Relaxed structures: Pn-3m SiC2N4(111) on P-3m1 SrMg2N2(0001)

1 cell of SiC2N4(111) on 7 of SrMg2N2(0001), with [01-1] along [5-4-10]; the film is strained by +1.5% and +1.5% in the plane and −2.9% along its normal. The learned potential PET-MAD placed the film on the substrate, for up to three pairs of terminations. DFT then relaxed up to 6 Å on each side of the interface, with the rest of the substrate held and the rest of the film rigid, and the same atoms of each slab alone.

The interface (20 C, 42 Mg, 82 N, 10 Si and 21 Sr atoms), relaxed in r2SCAN+rVV10:
175
Lattice="-1.8013 9.36 0 -7.2053 -6.24 0 0 0 50.4" pbc="T T F"
Mg -7.206 -2.079 7.481
Mg -3.603 -2.079 7.481
Mg -5.405 1.041 7.481
Mg -1.802 1.041 7.481
Mg -7.206 4.161 7.481
Mg -3.603 4.161 7.481
Mg -1.802 7.281 7.481
N -7.206 -4.161 8.065
N -5.404 -1.041 8.065
N -1.802 -1.041 8.065
N -7.206 2.079 8.065
N -3.603 2.079 8.065
N -5.404 5.199 8.065
N -1.802 5.199 8.065
Sr -5.395 -3.114 9.835
Sr -7.196 0.006 9.835
Sr -3.594 0.006 9.835
Sr -8.998 3.126 9.835
Sr -5.395 3.126 9.835
Sr -1.792 3.126 9.835
Sr -3.594 6.246 9.835
N -7.203 -2.08 11.625
N -3.601 -2.08 11.625
N -5.402 1.04 11.625
N -1.799 1.04 11.625
N -7.203 4.16 11.625
N -3.601 4.16 11.625
N -1.799 7.28 11.625
Mg -7.205 -4.16 12.175
Mg -5.404 -1.04 12.175
Mg -1.801 -1.04 12.175
Mg -7.205 2.08 12.175
Mg -3.603 2.08 12.175
Mg -5.404 5.2 12.175
Mg -1.801 5.2 12.175
Mg -7.205 -2.08 13.829
Mg -3.603 -2.08 13.829
Mg -5.404 1.04 13.829
Mg -1.801 1.04 13.829
Mg -7.205 4.16 13.829
Mg -3.603 4.16 13.829
Mg -1.801 7.28 13.829
N -7.205 -4.16 14.39
N -5.404 -1.04 14.39
N -1.801 -1.04 14.39
N -7.205 2.08 14.39
N -3.603 2.08 14.39
N -5.404 5.2 14.39
N -1.801 5.2 14.39
Sr -5.404 -3.12 16.169
Sr -7.205 0 16.169
Sr -3.603 0 16.169
Sr 0 0 16.169
Sr -5.404 3.12 16.169
Sr -1.801 3.12 16.169
Sr -3.603 6.24 16.169
N -7.205 -2.08 17.948
N -3.603 -2.08 17.948
N -5.404 1.04 17.948
N -1.801 1.04 17.948
N -7.205 4.16 17.948
N -3.603 4.16 17.948
N -1.801 7.28 17.948
Mg -7.205 -4.16 18.509
Mg -5.404 -1.04 18.509
Mg -1.801 -1.04 18.509
Mg -7.205 2.08 18.509
Mg -3.603 2.08 18.509
Mg -5.404 5.2 18.509
Mg -1.801 5.2 18.509
Mg -7.203 -2.094 20.175
Mg -3.602 -2.082 20.181
Mg -5.398 1.034 20.153
Mg -1.81 1.043 20.18
Mg -7.198 4.177 20.164
Mg -3.599 4.158 20.169
Mg -1.815 7.286 20.157
N -7.192 -4.156 20.726
N -5.397 -1.044 20.738
N -1.811 -1.042 20.743
N -7.202 2.084 20.697
N -3.612 2.066 20.729
N -5.397 5.205 20.746
N -1.813 5.209 20.719
Sr -7.223 0.007 22.423
Sr -7.187 -6.22 22.452
Sr -3.63 0.029 22.55
Sr -5.405 3.094 22.464
Sr -1.803 3.132 22.537
Sr -3.553 6.195 22.531
Sr -5.429 -3.101 22.582
N -7.228 -2.074 24.108
N -1.805 7.309 24.13
N -1.791 1.026 24.184
N -5.402 1.077 24.204
N -3.573 4.131 24.228
N -7.211 4.159 24.276
N -3.486 -2.172 24.823
Mg -7.236 -4.145 24.868
Mg -1.562 -0.924 24.876
Mg -7.227 2.066 24.855
Mg -3.582 2.074 24.881
Mg -5.364 4.867 24.939
Mg -1.725 5.266 24.941
Mg -5.949 -0.741 25.083
Si -3.632 -2.158 26.464
N -7.371 -0.026 26.522
N -5.27 -2.278 27.096
N -7.48 -3.29 27.168
C -6.367 -2.767 27.185
N -2.971 -0.709 27.208
C -2.869 0.491 27.24
N -2.785 1.715 27.198
N -4.616 5.845 27.227
C -7.299 0.807 27.384
N -2.64 4.455 27.449
C -3.635 5.148 27.358
Si -1.853 3.002 27.856
N -7.223 1.765 28.173
N -1.738 2.813 29.501
Si -7.189 1.779 29.86
N -6.542 3.244 30.405
N -6.245 0.499 30.451
N -1.553 7.856 30.478
C -5.379 -0.298 30.706
C -1.781 2.825 30.703
C -6.282 4.38 30.706
C -2.679 7.499 30.707
N -4.507 -1.077 31.005
N -6.037 5.524 31.002
N -3.792 7.137 30.998
Si -3.579 -2.38 31.544
N -1.786 2.825 31.904
N -3.577 -2.383 33.22
Si -1.779 2.822 33.581
N -0.842 1.529 34.126
N -3.367 2.662 34.132
N -1.11 4.273 34.128
C -7.18 -5.498 34.426
C -3.582 -2.375 34.423
C -8.084 -0.82 34.426
C -4.481 2.299 34.427
N -7.838 0.324 34.722
N -5.593 1.937 34.718
N -8.109 3.083 34.726
Si -7.181 1.78 35.264
N -3.587 -2.375 35.624
N -7.179 1.777 36.94
Si -3.58 -2.378 37.302
N -2.911 -0.927 37.848
N -4.445 5.689 37.847
N -5.169 -2.538 37.852
C -6.282 -2.901 38.147
C -2.679 0.22 38.147
C -7.185 1.785 38.143
C -3.577 4.902 38.146
N -7.405 -3.265 38.377
N -2.44 1.367 38.411
N -2.724 4.106 38.395
Si -1.772 2.822 39.032
N -7.179 1.778 39.348
N -1.633 2.829 40.663
Si -7.22 1.903 40.986
Si -3.639 -2.233 41.325
N -4.678 -3.486 41.421
N -4.214 -0.708 41.44
C -6.643 4.651 41.429
N -3.826 6.888 41.421
C -5.169 0.062 41.512
N -6.885 3.492 41.491
C -2.686 7.352 41.468
N -6.054 0.847 41.637
N -1.556 7.708 41.583
C -2.03 2.648 41.844
N -2.346 2.512 42.981

The strained slab of Pn-3m SiC2N4(111) alone (20 C, 40 N and 10 Si atoms), relaxed in r2SCAN+rVV10:
70
Lattice="-1.8013 9.36 0 -7.2053 -6.24 0 0 0 30.24" pbc="T T F"
N -0.63 2.786 7.152
C -6.735 -3.02 7.304
N -5.598 -2.587 7.406
N -3.358 3.536 7.448
C -4.157 4.409 7.531
N -1.169 5.844 7.49
N -5.061 5.228 7.563
Si -3.999 -2.697 7.661
N -3.134 -1.343 7.825
C -2.867 -0.152 7.836
N -2.556 0.99 7.826
C -7.854 0.592 7.881
Si -2.07 2.611 8.039
N -7.286 1.675 8.303
N -1.773 2.904 9.635
Si -7.222 1.804 9.958
N -6.561 3.299 10.492
N -6.248 0.572 10.658
N -1.57 7.913 10.678
C -5.4 -0.258 10.843
C -1.802 2.865 10.84
C -6.304 4.42 10.843
C -2.701 7.539 10.844
N -4.528 -1.037 11.143
N -6.058 5.563 11.139
N -3.814 7.177 11.135
Si -3.6 -2.341 11.681
N -1.807 2.865 12.041
N -3.598 -2.343 13.357
Si -1.801 2.862 13.719
N -0.864 1.569 14.264
N -3.389 2.702 14.269
N -1.131 4.313 14.265
C -7.202 -5.458 14.563
C -3.604 -2.335 14.56
C -8.105 -0.78 14.564
C -4.502 2.339 14.564
N -7.859 0.363 14.859
N -5.615 1.977 14.855
N -8.131 3.123 14.863
Si -7.203 1.819 15.402
N -3.609 -2.335 15.762
N -7.201 1.817 17.078
Si -3.602 -2.338 17.439
N -5.19 -2.498 17.989
N -2.933 -0.887 17.985
N -4.466 5.729 17.984
C -6.303 -2.861 18.285
C -2.701 0.259 18.284
C -7.206 1.825 18.28
C -3.599 4.942 18.284
N -7.426 -3.225 18.514
N -2.462 1.407 18.548
N -2.745 4.146 18.533
Si -1.794 2.861 19.169
N -7.201 1.818 19.485
N -1.655 2.869 20.8
Si -7.242 1.942 21.124
Si -3.66 -2.193 21.462
N -4.699 -3.447 21.559
N -4.236 -0.668 21.577
C -5.19 0.102 21.649
N -6.906 3.532 21.628
C -6.665 4.691 21.566
N -3.847 6.928 21.558
C -2.707 7.392 21.606
N -1.577 7.748 21.72
N -6.075 0.886 21.774
C -2.051 2.688 21.982
N -2.367 2.552 23.118
